Relaxed structures from a DFT study of these cases:
- solid Sn(C5H11)2Cl2 (C5H11 has SMILES [CH2-]CCCC); molecular crystal, 4 formula units per primitive cell, an ordered model of a disordered crystal
- gaseous Sn(C5H11)2Cl2 (C5H11 has SMILES [CH2-]CCCC); 4 formula units per primitive cell, an ordered model of a disordered crystal

They can include metastable forms, forms that only their symmetry keeps from distorting, and reference structures, such as a clean host or a free molecule. Many lattices were held, and may come from another functional.

The crystal (Sn(C5H11)2Cl2), relaxed in rev-vdW-DF2 with the lattice free:
{"group": "P2_12_12_1", "cell": {"a": 6.522, "b": 8.714, "c": 24.389}, "sites": [["C", "4a", 0.0063, 0.9591, 0.9145], ["C", "4a", 0.1042, 0.1102, 0.1671], ["C", "4a", 0.1063, 0.8942, 0.599], ["C", "4a", 0.1257, 0.393, 0.9096], ["C", "4a", 0.1411, 0.3248, 0.5934], ["C", "4a", 0.1641, 0.8934, 0.66], ["C", "4a", 0.1748, 0.6412, 0.1309], ["C", "4a", 0.175, 0.9222, 0.9559], ["C", "4a", 0.1888, 0.3989, 0.9699], ["C", "4a", 0.2413, 0.5994, 0.189], ["Cl", "4a", 0.2288, 0.8964, 0.2862], ["Cl", "4a", 0.2356, 0.3062, 0.291], ["H", "4a", 0.0293, 0.0095, 0.1487], ["H", "4a", 0.0352, 0.2149, 0.1499], ["H", "4a", 0.0548, 0.2265, 0.6105], ["H", "4a", 0.0742, 0.7432, 0.1314], ["H", "4a", 0.0764, 0.9903, 0.8749], ["H", "4a", 0.081, 0.5606, 0.5716], ["H", "4a", 0.0819, 0.5471, 0.1132], ["H", "4a", 0.0929, 0.7929, 0.6801], ["H", "4a", 0.0984, 0.9959, 0.6801], ["H", "4a", 0.1096, 0.8959, 0.9966], ["H", "4a", 0.1244, 0.3011, 0.993], ["H", "4a", 0.1343, 0.5053, 0.9896], ["H", "4a", 0.1431, 0.6051, 0.4744], ["H", "4a", 0.1435, 0.3203, 0.7054], ["H", "4a", 0.1738, 0.9962, 0.579], ["H", "4a", 0.1758, 0.7935, 0.5786], ["H", "4a", 0.1901, 0.289, 0.8901], ["H", "4a", 0.193, 0.492, 0.8876], ["H", "4a", 0.1979, 0.5178, 0.6926], ["H", "4a", 0.1998, 0.2877, 0.553], ["H", "4a", 0.2175, 0.9811, 0.461], ["H", "4a", 0.2352, 0.1788, 0.4427], ["Sn", "4a", 0.0081, 0.108, 0.2522]]}

A free molecule (10 C, 2 Cl, 22 H and 1 Sn atoms), relaxed in rev-vdW-DF2:
35
pbc="F F F"
H -4.968 -4.461 3.871
H -4.524 -4.947 2.219
H -5.531 -3.506 2.48
H 2.952 5.116 -4.074
H 3.8 3.594 -4.43
H 4.443 4.701 -3.197
H -2.591 -3.801 3.384
H -3.591 -2.369 3.646
H 2.398 4.286 -1.763
H 1.757 3.198 -2.998
H -2.824 -3.512 0.896
H -3.826 -2.078 1.158
H 4.414 2.795 -1.502
H 3.728 1.668 -2.678
H -0.909 -2.392 2.09
H -1.91 -0.958 2.351
H 3.384 0.99 -0.273
H 2.429 2.451 0.003
H -2.116 -0.637 -0.159
H -1.106 -2.084 -0.421
H 1.692 0.2 -1.992
H 0.702 1.65 -1.677
Cl 2.105 -1.41 1.403
Cl -0.02 1.639 1.99
C -4.68 -4.079 2.88
C 3.515 4.286 -3.621
C -3.422 -3.215 2.954
C 2.695 3.568 -2.55
C -2.997 -2.669 1.591
C 3.458 2.41 -1.903
C -1.736 -1.801 1.658
C 2.705 1.707 -0.765
C -1.329 -1.268 0.285
C 1.451 0.971 -1.242
Sn 0.452 -0.045 0.386

A free molecule (10 C, 2 Cl, 22 H and 1 Sn atoms), relaxed in rev-vdW-DF2:
35
pbc="F F F"
H 2.646 1.517 2.88
H 1.541 2.55 1.943
H 2.529 1.322 1.119
H -3.248 3.254 -2.156
H -2.058 3.211 -0.837
H -3.253 1.904 -1
H 0.127 0.569 1.372
H 0.246 0.739 3.124
H -2.198 1.213 -3.191
H -1.012 2.515 -3.038
H 1.964 -1.175 1.434
H 2.087 -0.975 3.176
H -1.351 0.192 -1.064
H -0.136 1.476 -0.926
H -0.219 -1.816 3.508
H 0.784 -2.985 2.64
H -0.345 -0.541 -3.24
H 0.849 0.761 -3.14
H -1.385 -1.166 1.388
H -1.425 -2.937 1.552
H 1.801 -0.256 -1.025
H 1.848 -1.425 -2.37
Cl -1.658 -3.046 -1.926
Cl 1.597 -4.144 -0.323
C 1.945 1.53 2.031
C -2.601 2.589 -1.566
C 0.833 0.498 2.218
C -1.632 1.811 -2.455
C 1.369 -0.929 2.338
C -0.717 0.882 -1.658
C 0.295 -2.002 2.545
C 0.24 0.068 -2.529
C -0.758 -2.069 1.439
C 1.179 -0.831 -1.729
Sn 0.116 -2.3 -0.534
